Relaxed surfaces of Ca2V2O7 (P41212)

Miller indices refer to the conventional cell with roughly a = 7.0 Å, c = 12.5 Å. A slab's termination, or an adsorbate's site, needn't be the most stable one. Unless it was free, the lattice is the bulk crystal's, which may come from another functional.

A (101) slab (16 Ca, 56 O and 16 V atoms), relaxed in r2SCAN:
88
Lattice="6.8776 0 0 0 14.4469 0 0 0 27.4975" pbc="T T F"
O 2.766 2.455 7.483
O 5.368 1.382 7.828
O 3.764 9.083 8.374
V 3.955 1.943 8.528
Ca 0.734 1.7 8.56
O 4.828 12.294 8.666
O 3.233 5.633 8.887
O 0.574 12.775 8.929
Ca 2.766 12.843 9.037
Ca 1.103 5.83 9.125
O 1.223 8.082 9.208
O 5.806 6.087 9.319
O 3.039 0.72 9.411
O 4.566 3.321 9.526
Ca 5.761 8.481 9.628
V 2.695 8.9 9.608
V 6.087 12.212 9.733
V 4.493 5.084 9.791
O 0.875 3.612 9.905
O 2.26 10.551 10.246
O 6.169 10.629 10.369
O 0.372 0.993 10.637
O 3.64 8.152 10.787
O 5.813 13.206 11.236
O 2.841 12.898 11.282
O 4.238 5.254 11.462
O 1.201 5.704 11.543
V 1.052 3.899 11.566
Ca 2.603 0.651 11.743
V 6.228 0.377 11.812
V 2.44 11.36 11.821
O 6.375 8.168 11.916
O 4.829 1.295 12.079
O 2.286 2.955 12.293
O 6.63 3.517 12.516
V 0.582 7.043 12.636
O 3.645 10.6 12.695
Ca 4.211 7.149 12.809
Ca 5.928 10.487 12.766
O 1.133 11.429 12.912
Ca 4.407 3.468 13.003
O 0.391 0.38 13.174
O 1.927 7.78 13.332
O 6.48 6.261 13.714
O 3.041 13.967 13.783
O 5.366 12.448 14.166
O 3.829 5.4 14.324
Ca 0.968 2.313 14.495
O 4.572 8.799 14.585
Ca 2.489 9.74 14.732
Ca 0.772 13.078 14.689
O 0.206 9.628 14.802
V 4.021 13.184 14.862
O 3.191 2.264 14.982
O 5.725 2.826 15.205
O 1.39 4.485 15.418
O 2.936 12.059 15.581
V 2.789 5.404 15.685
V 5.879 8.868 15.677
Ca 6.042 5.129 15.755
V 4.491 1.882 15.931
O 4.64 0.077 15.954
O 0.799 0.527 16.035
O 6.28 7.329 16.215
O 2.374 7.021 16.261
O 0.201 12.075 16.71
O 3.811 4.788 16.861
O 2.73 9.599 17.129
O 5.699 9.676 17.251
O 4.313 2.168 17.593
V 1.054 0.697 17.707
V 2.649 8.015 17.764
V 6.134 11.327 17.89
Ca 2.322 11.746 17.87
O 1.128 2.459 17.971
O 6.478 5.06 18.086
O 2.367 14.141 18.179
O 4.662 12.145 18.289
Ca 4.542 14.398 18.372
Ca 6.205 7.385 18.46
O 6.672 0.147 18.611
O 4.012 7.452 18.568
O 1.389 7.933 18.832
Ca 4.173 4.081 18.938
V 0.516 3.837 18.97
O 0.325 11.144 19.124
O 1.929 4.398 19.67
O 6.204 3.325 20.015

A (001) slab (16 Ca, 56 O and 16 V atoms), relaxed in r2SCAN with the first 38 atoms held:
88
Lattice="6.8776 0 0 0 13.7553 0 0 0 27.7248" pbc="T T F"
O 3.833 5.745 11.622
O 3.833 12.623 11.622
Ca 6.027 4.419 12.106
Ca 6.027 11.297 12.106
V 2.762 4.531 12.213
V 2.762 11.409 12.213
V 0.677 1.092 12.336
O 3.784 3.216 12.286
O 6.533 6.655 12.263
V 0.677 7.97 12.336
O 3.784 10.094 12.286
O 6.533 13.532 12.263
Ca 4.29 0.98 12.443
Ca 4.29 7.858 12.443
O 6.484 2.306 12.927
O 6.484 9.184 12.927
O 2.044 0.904 13.303
O 2.044 7.782 13.303
O 2.123 4.755 13.862
O 2.123 11.632 13.862
O 5.974 4.833 14.422
O 5.974 11.711 14.422
O 4.571 0.394 14.798
O 4.571 7.271 14.798
Ca 5.898 2.588 15.282
Ca 5.898 9.466 15.282
O 3.662 3.094 15.439
V 5.785 6.201 15.389
O 3.662 9.971 15.439
V 5.785 13.078 15.389
O 0.223 0.345 15.462
V 2.347 4.116 15.512
O 0.223 7.223 15.462
V 2.347 10.994 15.512
Ca 2.459 0.851 15.619
Ca 2.459 7.728 15.619
O 1.132 3.045 16.103
O 1.132 9.923 16.103
O 5.305 9.269 7.799
O 1.434 8.556 7.969
O 3.999 3.013 8.09
O 0.011 2.141 8.268
O 2.347 0.276 8.395
O 2.52 6.11 8.831
O 6.838 6.336 8.76
Ca 1.112 4.274 8.944
O 3.249 10.835 8.896
O 6.791 13.088 8.894
V 0.879 0.686 8.988
V 1.316 7.326 9.034
Ca 0.968 10.617 9.009
V 5.237 2.599 9.057
V 4.58 9.722 9.175
Ca 4.351 12.829 9.326
Ca 4.671 6.227 9.362
O 5.724 4.051 9.863
O 5.718 10.827 9.927
O 4.804 1.327 10.09
O 4.332 8.286 10.15
O 1.209 1.295 10.639
O 1.177 8.203 10.635
O 1.445 4.285 11.18
O 1.417 11.174 11.236
O 2.564 5.499 16.466
O 2.593 12.261 16.583
O 5.627 12.499 17.047
O 5.56 5.711 17.108
O 5.409 2.491 17.596
O 2.843 1.1 17.832
O 2.908 8.06 17.803
O 5.592 9.048 17.753
Ca 0.683 2.459 18.443
Ca 0.951 9.308 18.369
V 3.958 2.267 18.55
Ca 2.674 5.768 18.694
V 4.283 8.538 18.712
V 6.352 12.603 18.717
O 2.831 3.614 18.797
V 6.138 6.021 18.755
O 0.642 6.977 18.827
Ca 2.735 12.866 18.875
O 0.383 0.254 18.956
O 0.699 11.405 19.001
O 6.568 4.583 19.386
O 4.719 6.88 19.495
O 4.988 12.491 19.635
O 3.712 9.67 19.717
O 4.357 1.652 19.985

A (100) slab (16 Ca, 56 O and 16 V atoms), relaxed in r2SCAN:
88
Lattice="6.8776 0 0 0 12.7048 0 0 0 29.9494" pbc="T T F"
O 6.518 11.262 7.296
O 0.41 6.898 8.175
O 2.255 12.032 8.345
V 0.825 11.042 8.441
O 1.492 9.404 8.468
Ca 4.651 11.539 8.686
V 0.917 7.916 9.287
Ca 2.25 1.211 9.521
O 0.127 1.622 9.53
O 4.445 0.893 9.608
O 0.39 4.604 9.73
O 6.778 11.302 9.841
O 2.179 7.25 10.351
O 6.534 8.324 10.384
V 5.732 1.53 10.559
O 4.796 5.75 10.604
O 3.953 10.487 10.733
V 6.182 4.785 10.937
Ca 2.484 5.012 10.896
Ca 4.34 7.998 10.869
O 2.531 2.708 11.291
O 5.512 3.151 11.264
O 2.233 0.089 11.723
O 6.028 0.526 11.894
V 2.88 11.103 11.959
Ca 6.156 10.908 12.056
O 0.327 5.428 12.187
O 1.536 10.131 12.192
Ca 0.953 7.8 12.426
V 2.359 1.675 12.611
O 3.206 7.877 12.973
O 5.726 8.606 12.976
O 3.096 4.796 13.119
O 3.851 11.155 13.299
O 3.669 1.572 13.618
O 1.143 2.226 13.687
V 4.51 7.999 14.015
Ca 5.904 1.405 14.068
O 5.469 3.73 14.296
Ca 0.818 4.598 14.317
O 6.478 11.729 14.286
V 4.106 4.72 14.449
O 0.828 6.872 14.621
O 4.739 6.37 14.712
O 1.3 9.511 15.237
O 4.267 9.009 15.329
V 0.667 11.161 15.5
Ca 4.257 11.283 15.633
O 3.039 4.152 15.664
O 2.03 12.151 15.654
Ca 2.465 1.772 15.881
V 1.071 7.882 15.935
O 4.582 0.95 16.262
O 0.23 1.604 16.331
O 0.413 4.726 16.651
O 6.534 11.085 16.83
O 2.287 7.275 16.973
O 6.645 8.004 16.977
V 5.798 1.501 17.339
Ca 4.392 8.081 17.523
O 4.975 5.75 17.757
O 3.766 10.453 17.762
Ca 2.717 4.973 17.893
V 6.319 4.778 17.99
O 2.59 2.65 18.056
O 5.672 3.087 18.227
O 2.074 0.026 18.685
O 5.97 0.469 18.658
V 2.743 11.096 19.012
Ca 0.902 7.883 19.081
Ca 5.923 10.869 19.053
O 0.514 5.394 19.216
O 1.357 10.13 19.345
V 2.293 1.646 19.39
O 3.096 7.557 19.566
O 5.618 8.631 19.598
O 3.339 4.579 20.108
O 3.829 11.277 20.219
O 1.006 2.283 20.341
O 3.566 1.554 20.419
Ca 5.689 1.965 20.429
V 4.356 7.965 20.663
Ca 1.212 4.342 21.264
V 4.264 4.839 21.509
O 4.931 6.477 21.482
O 5.693 3.849 21.604
O 3.849 8.983 21.775
O 3.079 4.619 22.653

A (201) slab (32 Ca, 112 O and 32 V atoms), relaxed in r2SCAN with the first 86 atoms held:
176
Lattice="6.8776 0 0 0 26.3239 0 0 0 29.8516" pbc="T T F"
O 3.662 25.06 11.936
O 6.484 22.43 12.04
O 3.094 1.973 12.224
V 5.785 11.763 12.244
O 0.345 15.113 12.218
O 4.343 19.489 12.189
O 1.132 25.688 12.157
Ca 0.98 5.029 12.401
O 1.316 20.008 12.411
Ca 5.898 24.776 12.383
V 1.092 18.249 12.596
O 3.216 5.048 12.93
O 5.483 0.674 13.04
O 1.395 7.278 12.955
V 2.762 8.261 13.026
O 5.745 5.702 13.056
Ca 6.027 8.128 13.106
V 0.677 21.542 13.058
O 2.123 9.912 13.241
O 2.535 12.628 13.221
Ca 4.29 21.616 13.194
Ca 0.851 1.484 13.338
O 5.974 10.472 13.311
O 5.562 13.189 13.292
Ca 2.588 14.972 13.426
V 4.116 1.559 13.474
V 6.201 14.84 13.507
O 2.306 17.399 13.476
O 2.044 22.426 13.492
O 4.833 15.822 13.578
O 6.655 18.052 13.602
V 4.531 4.852 13.936
O 4.755 3.093 14.121
Ca 4.419 18.072 14.131
Ca 2.459 24.648 14.149
O 0.904 3.612 14.343
O 3.784 7.988 14.314
V 2.347 11.337 14.288
O 6.533 21.128 14.308
O 4.571 23.736 14.375
O 3.045 0.671 14.492
O 0.223 24.364 14.596
O 0.394 15.093 14.833
O 3.833 20.271 15.019
O 3.662 11 15.256
O 6.484 8.369 15.359
O 0.345 1.052 15.538
O 4.343 5.428 15.508
O 1.132 11.628 15.476
O 3.094 14.236 15.544
V 5.785 24.027 15.563
O 1.316 5.948 15.73
Ca 5.898 10.716 15.703
Ca 0.98 17.292 15.72
V 1.092 4.188 15.916
O 3.216 17.312 16.249
O 1.395 19.542 16.274
V 2.762 20.525 16.345
V 0.677 7.482 16.377
O 5.483 12.938 16.359
O 5.745 17.966 16.376
Ca 6.027 20.392 16.425
Ca 4.29 7.556 16.513
O 2.535 24.892 16.541
O 2.123 22.175 16.56
O 5.974 22.736 16.63
O 5.562 25.452 16.611
Ca 2.588 0.912 16.746
Ca 0.851 13.748 16.658
V 6.201 0.779 16.826
O 2.306 3.338 16.795
O 2.044 8.366 16.812
V 4.116 13.822 16.794
O 4.833 1.762 16.897
O 6.655 3.992 16.922
V 4.531 17.115 17.255
O 4.755 15.356 17.441
Ca 4.419 4.011 17.451
Ca 2.459 10.588 17.468
O 6.533 7.067 17.627
O 3.784 20.251 17.633
V 2.347 23.601 17.608
O 4.571 9.676 17.695
O 0.904 15.875 17.663
O 3.045 12.934 17.811
O 0.223 10.304 17.915
O 4.707 25.773 7.781
O 0.708 5.464 7.904
O 0.507 25.578 7.927
Ca 2.654 25.124 7.974
O 3.57 22.672 8.306
O 6.456 9.748 8.579
V 5.992 25.708 8.845
O 0.478 2.818 8.885
O 2.57 16.101 8.873
O 1.545 7.739 9.211
O 5.208 15.031 9.317
V 1.053 6.008 9.361
O 1.202 21.51 9.384
Ca 1.086 19.287 9.475
V 0.762 9.27 9.648
O 3.221 19.413 9.644
V 2.647 22.417 9.66
O 2.151 10.312 9.816
Ca 5.818 22.156 9.777
O 2.624 0.348 9.857
V 3.801 15.695 9.942
O 5.845 19.73 9.857
O 5.846 24.375 9.922
O 5.964 0.774 9.975
Ca 4.529 9.524 9.953
O 2.017 24.058 9.974
V 6.316 2.515 10.108
Ca 2.568 2.736 10.056
O 4.844 3.417 10.099
Ca 0.574 15.499 10.059
O 2.303 5.064 10.203
O 6.589 5.93 10.425
V 4.497 18.964 10.594
O 4.474 17.189 10.701
Ca 4.423 5.584 10.914
O 3.714 22.007 10.901
O 6.656 9.021 11.018
Ca 2.434 12.215 10.99
O 2.93 14.643 11.028
O 0.861 17.623 11.03
V 2.362 25.476 11.007
O 4.509 11.43 11.158
O 0.237 12.141 11.331
O 0.437 2.835 11.496
O 3.833 8.042 11.672
O 0.394 0.998 18.18
O 3.876 6.205 18.356
O 3.676 23.223 18.52
O 1.07 23.935 18.693
O 3.217 0.019 18.834
V 5.801 9.888 18.844
O 4.3 17.741 18.822
O 6.369 20.721 18.824
Ca 0.985 3.456 18.937
Ca 5.873 23.149 18.861
O 0.275 13.357 18.95
O 1.035 18.175 19.151
V 1.058 16.4 19.258
O 3.15 3.11 19.427
O 5.742 3.976 19.649
V 2.878 6.525 19.744
O 1.405 5.623 19.753
Ca 6.007 6.304 19.796
Ca 4.013 19.865 19.793
O 2.525 8.266 19.876
O 2.407 10.989 19.929
O 5.456 11.306 19.878
V 0.362 19.669 19.91
Ca 1.09 25.84 19.898
O 6.063 8.692 19.995
O 2.406 15.634 19.994
O 5.59 25.052 20.035
Ca 2.379 13.208 20.074
V 6.085 12.947 20.191
O 6.66 15.951 20.208
V 4.2 26.094 20.203
Ca 4.525 16.077 20.376
V 4.491 3.032 20.491
O 4.641 13.854 20.468
O 1.769 20.333 20.535
O 4.984 1.302 20.641
O 3.917 6.222 20.966
V 2.554 9.656 21.007
O 6.009 19.263 20.979
O 3.017 25.616 21.272
O 0.131 12.692 21.545
O 4.147 3.576 21.947
O 3.946 9.786 21.924
Ca 6.093 10.24 21.877
O 1.268 9.591 22.071
